Relaxed surfaces of Ba3Ga3N5 (C2/c)

Miller indices refer to the conventional cell with roughly a = 16.8 Å, b = 8.3 Å, c = 11.6 Å, beta = 109.9°. A slab's termination, or an adsorbate's site, needn't be the most stable one. Unless it was free, the lattice is the bulk crystal's, which may come from another functional.

A (100) slab (24 Ba, 24 Ga and 40 N atoms), relaxed in r2SCAN:
88
Lattice="8.3332 0 0 0 11.6514 0 0 0 30.1989" pbc="T T F"
Ba 0.908 2.786 8.063
Ba 7.425 8.612 8.063
Ba 4.677 3.598 8.196
Ba 3.657 9.423 8.196
N 3.392 1.296 8.815
N 7.414 4.447 8.802
N 4.942 7.122 8.815
N 0.92 10.273 8.802
N 2.268 4.907 9.068
N 6.065 10.733 9.068
Ga 2.038 0.053 9.579
Ga 6.295 5.878 9.579
Ga 4.739 0.262 9.866
Ga 0.562 5.335 9.883
Ga 3.594 6.088 9.866
Ga 7.771 11.161 9.883
N 0.568 1.135 10.387
N 7.766 6.961 10.387
N 4.991 4.756 10.645
N 3.342 10.582 10.645
Ba 2.813 2.914 11.218
Ba 6.99 2.957 11.189
Ba 5.52 8.74 11.218
Ba 1.343 8.783 11.189
N 5.042 1.084 11.636
N 3.291 6.909 11.636
N 0.595 4.735 11.868
N 7.738 10.561 11.868
Ga 0.558 0.484 12.39
Ga 4.683 5.622 12.385
Ga 7.775 6.31 12.39
Ga 3.65 11.448 12.385
Ga 2.027 5.805 12.703
Ga 6.306 11.631 12.703
N 2.241 0.746 13.279
N 6.092 6.572 13.279
N 7.487 1.317 13.559
N 3.398 4.708 13.635
N 0.847 7.143 13.559
N 4.935 10.534 13.635
Ba 4.93 2.425 14.145
Ba 3.403 8.251 14.145
Ba 1.035 3.065 14.425
Ba 7.299 8.891 14.425
Ba 5.201 5.604 15.774
Ba 3.132 11.43 15.774
Ba 7.57 0.419 16.054
Ba 0.763 6.244 16.054
N 5.013 1.527 16.64
N 7.565 3.961 16.564
N 3.32 7.352 16.64
N 0.769 9.787 16.564
N 1.926 2.098 16.92
N 6.408 7.924 16.92
Ga 6.193 2.865 17.496
Ga 2.14 8.69 17.496
Ga 3.608 2.359 17.809
Ga 0.516 3.047 17.814
Ga 4.725 8.185 17.809
Ga 7.817 8.873 17.814
N 4.762 3.934 18.331
N 3.571 9.76 18.331
N 7.458 1.76 18.563
N 0.875 7.586 18.563
Ba 2.824 5.712 19.009
Ba 6.98 5.756 18.981
Ba 5.51 11.538 19.009
Ba 1.353 11.581 18.981
N 0.824 3.914 19.554
N 7.509 9.739 19.554
N 3.599 1.709 19.812
N 4.734 7.535 19.812
Ga 7.761 2.582 20.333
Ga 4.728 3.335 20.316
Ga 0.572 8.408 20.333
Ga 3.605 9.16 20.316
Ga 2.129 2.791 20.62
Ga 6.205 8.617 20.62
N 6.434 3.763 21.13
N 1.899 9.588 21.13
N 0.775 1.548 21.383
N 3.247 4.223 21.397
N 7.558 7.373 21.383
N 5.086 10.048 21.397
Ba 0.51 5.072 22.003
Ba 7.823 10.897 22.003
Ba 3.259 0.058 22.136
Ba 5.075 5.884 22.136

A (001) slab (12 Ba, 12 Ga and 20 N atoms), relaxed in r2SCAN with the first 12 atoms held:
44
Lattice="8.3332 0 0 -4.1666 8.3914 0 0 0 26.762" pbc="T T F"
N -0.844 7.574 11.506
N 7.714 0.286 11.923
Ba -0.753 4.761 11.911
Ba 3.126 4.293 12.423
N 4.934 1.939 12.542
Ba -2.872 7.404 13.381
Ba 1.347 7.404 13.381
N 0.767 4.478 14.22
Ba -1.04 2.124 14.339
N 3.547 6.131 14.838
Ba 3.413 1.656 14.851
N -0.844 7.235 15.256
Ba 6.944 0.613 8.132
Ba 1.125 4.109 9.001
N -0.809 5.899 9.142
Ba 5.492 4.108 9.15
N -3.623 8.042 9.388
N 5.048 0.694 9.756
N -0.875 2.575 10.006
Ga 0.481 7.171 10.033
Ga -2.142 6.983 10.091
Ga 0.57 1.277 10.615
N 1.943 6.054 10.609
Ga 3.598 7.013 10.726
N 2.139 2.291 10.875
N 5.028 5.691 11.124
Ga 3.621 1.133 11.192
Ga 6.258 1.43 11.173
Ga -0.554 5.267 15.53
Ga 2.118 5.01 15.62
N 0.84 0.811 15.686
N 6.108 0.324 16.118
Ga 3.612 7.753 16.135
N -1.942 4.123 16.233
Ga 4.702 5.087 16.256
N 3.302 3.678 16.544
Ga -2.153 7.969 16.583
Ga 0.575 7.524 16.69
N 0.797 5.598 17.025
N 4.853 6.742 17.355
Ba 1.141 2.803 17.533
N 3.421 0.115 17.845
Ba 5.188 2.147 17.82
Ba -1.364 6.065 18.675

A (101) slab (36 Ba, 36 Ga and 60 N atoms), relaxed in r2SCAN with the first 44 atoms held:
132
Lattice="8.3332 0 0 0 23.4512 0 0 0 26.8867" pbc="T T F"
Ba 7.293 8.764 11.822
Ba 5.207 20.489 11.822
N 5.011 3.18 11.865
N 7.489 14.906 11.865
Ga 7.771 5.498 12.091
Ba 3.413 8.111 12.056
Ga 4.729 17.223 12.091
Ba 0.753 19.836 12.056
N 0.861 6.887 12.365
N 3.306 18.613 12.365
Ga 4.704 4.999 12.552
Ga 2.042 5.328 12.638
N 6.098 6.313 12.581
Ga 7.796 16.724 12.552
Ga 2.125 17.054 12.638
N 6.402 18.038 12.581
N 0.619 3.961 12.75
N 0.767 10.9 12.817
N 3.547 15.686 12.75
N 3.399 22.625 12.817
Ba 2.82 2.154 13.443
Ba 7.038 2.154 13.443
Ba 1.347 13.879 13.443
Ba 5.461 13.879 13.443
N 0.619 0.347 14.137
N 3.399 5.133 14.07
N 3.547 12.072 14.137
N 0.767 16.859 14.07
Ga 2.125 10.705 14.248
Ga 2.042 22.43 14.248
N 6.402 9.72 14.306
Ga 7.796 11.034 14.334
N 6.098 21.446 14.306
Ga 4.704 22.76 14.334
N 3.306 9.146 14.521
N 0.861 20.871 14.521
Ba 0.753 7.922 14.831
Ga 4.729 10.535 14.795
Ba 3.413 19.648 14.831
Ga 7.771 22.261 14.795
N 5.011 1.127 15.022
N 7.489 12.853 15.022
Ba 5.207 7.269 15.064
Ba 7.293 18.995 15.064
Ba 3.034 1.531 7.982
Ba 1.133 13.256 7.982
Ba 6.872 1.453 8.066
Ba 5.628 13.179 8.066
N 3.332 7.574 8.38
N 7.464 11.408 8.363
N 0.835 19.299 8.38
N 5.035 23.134 8.363
Ga 0.598 10.057 8.495
Ga 3.569 21.783 8.495
N 2.281 10.801 8.604
N 1.886 22.526 8.604
Ga 3.495 9.322 8.731
Ga 0.672 21.047 8.731
Ga 6.418 9.861 8.924
Ga 6.082 21.586 8.924
N 4.953 3.12 8.969
N 7.847 8.608 9.037
N 7.547 14.846 8.969
N 4.652 20.334 9.037
Ba 5.328 6.32 9.222
Ba 7.172 18.046 9.222
Ba 1.24 6.468 9.315
Ba 2.927 18.194 9.315
N 4.949 9.741 10.04
N 7.551 21.467 10.04
N 7.713 4.665 10.241
N 4.787 16.39 10.241
N 2.215 2.308 10.369
Ga 6.303 3.35 10.387
Ga 3.626 3.597 10.409
N 1.952 14.033 10.369
Ga 6.197 15.075 10.387
Ga 0.54 15.322 10.409
N 7.453 1.757 10.592
N 5.047 13.483 10.592
Ga 0.557 3.156 10.87
Ga 3.609 14.881 10.87
Ba 4.881 0.582 11.015
Ba 7.619 12.307 11.015
N 3.321 5.404 11.072
Ba 3.252 11.657 11.083
N 0.846 17.13 11.072
Ba 0.915 23.383 11.083
Ba 0.915 4.376 15.804
N 0.846 10.629 15.814
Ba 3.252 16.101 15.804
N 3.321 22.354 15.814
Ba 4.881 3.726 15.872
Ba 7.619 15.451 15.872
Ga 0.557 1.152 16.017
Ga 3.609 12.877 16.017
N 7.453 2.55 16.295
N 5.047 14.276 16.295
Ga 3.626 0.711 16.478
Ga 6.303 0.958 16.499
N 2.215 1.999 16.518
Ga 0.54 12.436 16.478
Ga 6.197 12.683 16.499
N 1.952 13.725 16.518
N 4.787 11.368 16.646
N 7.713 23.094 16.646
N 7.551 6.292 16.847
N 4.949 18.017 16.847
Ba 2.927 9.565 17.572
Ba 1.24 21.29 17.572
Ba 7.172 9.713 17.665
Ba 5.328 21.438 17.665
N 4.652 7.424 17.85
N 7.847 19.15 17.85
N 4.953 1.187 17.918
N 7.547 12.913 17.918
Ga 6.082 6.172 17.963
Ga 6.418 17.898 17.963
Ga 0.672 6.711 18.156
Ga 3.495 18.437 18.156
N 1.886 5.232 18.283
N 2.281 16.958 18.283
Ga 3.569 5.976 18.392
Ga 0.598 17.701 18.392
N 5.035 4.625 18.523
N 0.835 8.459 18.507
N 7.464 16.35 18.523
N 3.332 20.185 18.507
Ba 6.872 2.854 18.82
Ba 5.628 14.58 18.82
Ba 3.034 2.777 18.904
Ba 1.133 14.502 18.904
